Relaxed crystal structures

BaIr5B3 (P4/nbm), relaxed in r2SCAN:
{"group": "P4/nbm", "origin": 2, "cell": {"a": 5.523, "c": 9.309}, "sites": [["Ba", "2c", 0.75, 0.25, 0], ["Ir", "2b", 0.25, 0.25, 0.5], ["Ir", "8m", 0.0778, 0.9222, 0.3157], ["B", "2d", 0.75, 0.25, 0.5], ["B", "4g", 0.25, 0.25, 0.2531]]}

BaIr5B3 (P-6m2), relaxed in r2SCAN:
{"group": "P-6m2", "cell": {"a": 5.759, "c": 14.074}, "sites": [["Ba", "1a", 0, 0, 0], ["Ba", "2g", 0, 0, 0.3747], ["Ir", "6n", 0.5009, 0.4991, 0.1006], ["Ir", "6n", 0.5, 0.5, 0.2968], ["Ir", "3k", 0.5002, 0.4998, 0.5], ["B", "1c", "1/3", "2/3", 0], ["B", "2h", "1/3", "2/3", 0.191], ["B", "2h", "1/3", "2/3", 0.3979], ["B", "2i", "2/3", "1/3", 0.1938], ["B", "2i", "2/3", "1/3", 0.3978]]}

BaIr5B3 (C2/c), relaxed in r2SCAN:
{"group": "C2/c", "cell": {"a": 3.914, "b": 36.762, "c": 3.902, "beta": 90.64}, "sites": [["Ba", "4e", 0, 0.1708, 0.25], ["Ir", "4e", 0, 0.5925, 0.25], ["Ir", "4e", 0, 0.75, 0.25], ["Ir", "4e", 0, 0.9067, 0.25], ["Ir", "8f", 0.2415, 0.4746, 0.0133], ["B", "4e", 0, 0.0685, 0.25], ["B", "4e", 0, 0.2712, 0.25], ["B", "4e", 0, 0.3845, 0.25]]}

BaIr5B3 (Fmmm), relaxed in r2SCAN:
{"group": "Fmmm", "cell": {"a": 5.55, "b": 5.56, "c": 144.479}, "sites": [["Ir", "8g", 0.2507, 0, 0], ["Ir", "16m", 0, 0.2486, 0.0131], ["Ir", "16n", 0.2515, 0, 0.0262], ["Ir", "16m", 0, 0.2407, 0.0391], ["Ir", "16j", 0.25, 0.25, 0.0557], ["Ir", "16m", 0, 0.2506, 0.0733], ["Ir", "16j", 0.25, 0.25, 0.0911], ["Ir", "16j", 0.25, 0.25, 0.1309], ["Ir", "16j", 0.25, 0.25, 0.1706], ["Ir", "16j", 0.25, 0.25, 0.2103], ["Ir", "8f", 0.25, 0.25, 0.25], ["B", "8i", 0, 0, 0.5497], ["B", "16n", 0.2436, 0, 0.067], ["B", "8i", 0, 0, 0.0854], ["B", "8i", 0, 0, 0.5968], ["B", "8i", 0, 0, 0.6255], ["B", "8i", 0, 0, 0.1362], ["B", "8i", 0, 0, 0.1652], ["B", "8i", 0, 0, 0.6759], ["B", "8i", 0, 0, 0.7049], ["B", "8i", 0, 0, 0.2157], ["B", "8i", 0, 0, 0.2446], ["Ba", "8i", 0, 0, 0.1107], ["Ba", "8i", 0, 0, 0.6507], ["Ba", "8i", 0, 0, 0.1904], ["Ba", "8i", 0, 0, 0.7301]]}

BaIr5B3 (P1), relaxed in r2SCAN:
{"group": "P1", "cell": {"a": 3.908, "b": 3.908, "c": 18.521, "alpha": 89.78, "beta": 83.51, "gamma": 90.74}, "sites": [["Ba", "1a", 0.25, 0.75, 0], ["Ba", "1a", 0.7909, 0.5208, 0.4473], ["Ir", "1a", 0.166, 0.2453, 0.1573], ["Ir", "1a", 0.6649, 0.7462, 0.1574], ["Ir", "1a", 0.3619, 0.5048, 0.2954], ["Ir", "1a", 0.8533, 0.0137, 0.2953], ["Ir", "1a", 0.2047, 0.5139, 0.6074], ["Ir", "1a", 0.7055, 0.0147, 0.6074], ["Ir", "1a", 0.9051, 0.2401, 0.741], ["Ir", "1a", 0.382, 0.763, 0.741], ["Ir", "1a", 0.8303, 0.756, 0.846], ["Ir", "1a", 0.3308, 0.2565, 0.8461], ["B", "1a", 0.6876, 0.246, 0.1146], ["B", "1a", 0.1309, 0.7369, 0.2075], ["B", "1a", 0.3291, 0.0018, 0.3371], ["B", "1a", 0.231, 0.0136, 0.5628], ["B", "1a", 0.6811, 0.5107, 0.6563], ["B", "1a", 0.8121, 0.2506, 0.8886]]}

BaIr5B3 (Cm), relaxed in r2SCAN:
{"group": "Cm", "cell": {"a": 5.542, "b": 5.559, "c": 72.161, "beta": 91.1}, "sites": [["Ir", "4b", 0.25, 0.25, 0], ["Ir", "4b", 0.0088, 0.2499, 0.0355], ["Ir", "4b", 0.2676, 0.25, 0.0707], ["Ir", "2a", 0.0243, 0, 0.0974], ["Ir", "2a", 0.5243, 0, 0.0973], ["Ir", "4b", 0.2808, 0.25, 0.1233], ["Ir", "2a", 0.0373, 0, 0.1496], ["Ir", "2a", 0.5373, 0, 0.1496], ["Ir", "4b", 0.2939, 0.2499, 0.1758], ["Ir", "2a", 0.0506, 0, 0.2021], ["Ir", "2a", 0.5504, 0, 0.2021], ["Ir", "4b", 0.307, 0.2499, 0.228], ["Ir", "2a", 0.0639, 0, 0.2547], ["Ir", "2a", 0.5632, 0, 0.2547], ["Ir", "4b", 0.0727, 0.25, 0.2907], ["Ir", "2a", 0.0834, 0, 0.3271], ["Ir", "2a", 0.5801, 0, 0.3271], ["Ir", "4b", 0.0909, 0.25, 0.3634], ["Ir", "4b", 0.1109, 0.25, 0.443], ["Ir", "4b", 0.1309, 0.25, 0.5225], ["Ir", "4b", 0.1508, 0.25, 0.602], ["Ir", "4b", 0.1707, 0.25, 0.6816], ["Ir", "4b", 0.1905, 0.25, 0.7612], ["Ir", "4b", 0.2104, 0.25, 0.8407], ["Ir", "4b", 0.2302, 0.25, 0.9203], ["B", "2a", 0.0029, 0, 0.0115], ["B", "2a", 0.2607, 0, 0.0482], ["B", "2a", 0.7634, 0, 0.0482], ["B", "2a", 0.3192, 0, 0.2769], ["B", "2a", 0.8192, 0, 0.2769], ["B", "4b", 0.3288, 0.2497, 0.3151], ["B", "2a", 0.338, 0, 0.3518], ["B", "2a", 0.8437, 0, 0.3745], ["B", "2a", 0.8582, 0, 0.4322], ["B", "2a", 0.3636, 0, 0.4536], ["B", "2a", 0.3782, 0, 0.5117], ["B", "2a", 0.8836, 0, 0.5332], ["B", "2a", 0.8981, 0, 0.5912], ["B", "2a", 0.4035, 0, 0.6128], ["B", "2a", 0.418, 0, 0.6708], ["B", "2a", 0.9234, 0, 0.6924], ["B", "2a", 0.9378, 0, 0.7504], ["B", "2a", 0.4432, 0, 0.772], ["B", "2a", 0.4577, 0, 0.83], ["B", "2a", 0.9631, 0, 0.8515], ["B", "2a", 0.9775, 0, 0.9096], ["B", "2a", 0.4828, 0, 0.931], ["B", "2a", 0.4972, 0, 0.9886], ["Ba", "2a", 0.3507, 0, 0.4026], ["Ba", "2a", 0.8709, 0, 0.4826], ["Ba", "2a", 0.3908, 0, 0.5622], ["Ba", "2a", 0.9107, 0, 0.6418], ["Ba", "2a", 0.4306, 0, 0.7214], ["Ba", "2a", 0.9505, 0, 0.801], ["Ba", "2a", 0.4703, 0, 0.8806], ["Ba", "2a", 0.9902, 0, 0.9606]]}

BaIr6B4 (P6/mmm), relaxed in r2SCAN:
{"group": "P6/mmm", "cell": {"a": 5.758, "c": 5.624}, "sites": [["Ba", "1a", 0, 0, 0], ["Ir", "6i", 0.5, 0, 0.2542], ["B", "2c", "1/3", "2/3", 0], ["B", "2d", "1/3", "2/3", 0.5]]}

BaIr5B3 (C2), relaxed in r2SCAN:
{"group": "C2", "cell": {"a": 16.914, "b": 5.757, "c": 11.603, "beta": 103.44}, "sites": [["Ba", "4c", 0.0285, 0, 0.2586], ["Ba", "4c", 0.1133, 0.496, 0.7794], ["Ir", "2a", 0, 0.2434, 0], ["Ir", "2a", 0, 0.7338, 0], ["Ir", "2b", 0, 0.2905, 0.5], ["Ir", "2b", 0, 0.7852, 0.5], ["Ir", "4c", 0.1361, 0.4838, 0.2963], ["Ir", "4c", 0.1642, 0.2369, 0.1104], ["Ir", "4c", 0.1651, 0.7328, 0.1109], ["Ir", "4c", 0.1645, 0.7909, 0.4837], ["Ir", "4c", 0.1684, 0.3101, 0.5195], ["Ir", "4c", 0.1839, 0.989, 0.91], ["Ir", "4c", 0.1999, 0.9973, 0.7009], ["Ir", "4c", 0.2265, 0.1087, 0.3419], ["B", "4c", 0.0706, 0.4887, 0.1196], ["B", "4c", 0.0705, 0.5344, 0.4285], ["B", "4c", 0.0906, 0.9853, 0.9974], ["B", "4c", 0.0954, 0.0368, 0.5654], ["B", "4c", 0.2176, 0.7647, 0.3103], ["B", "4c", 0.2486, 0.2417, 0.0004]]}
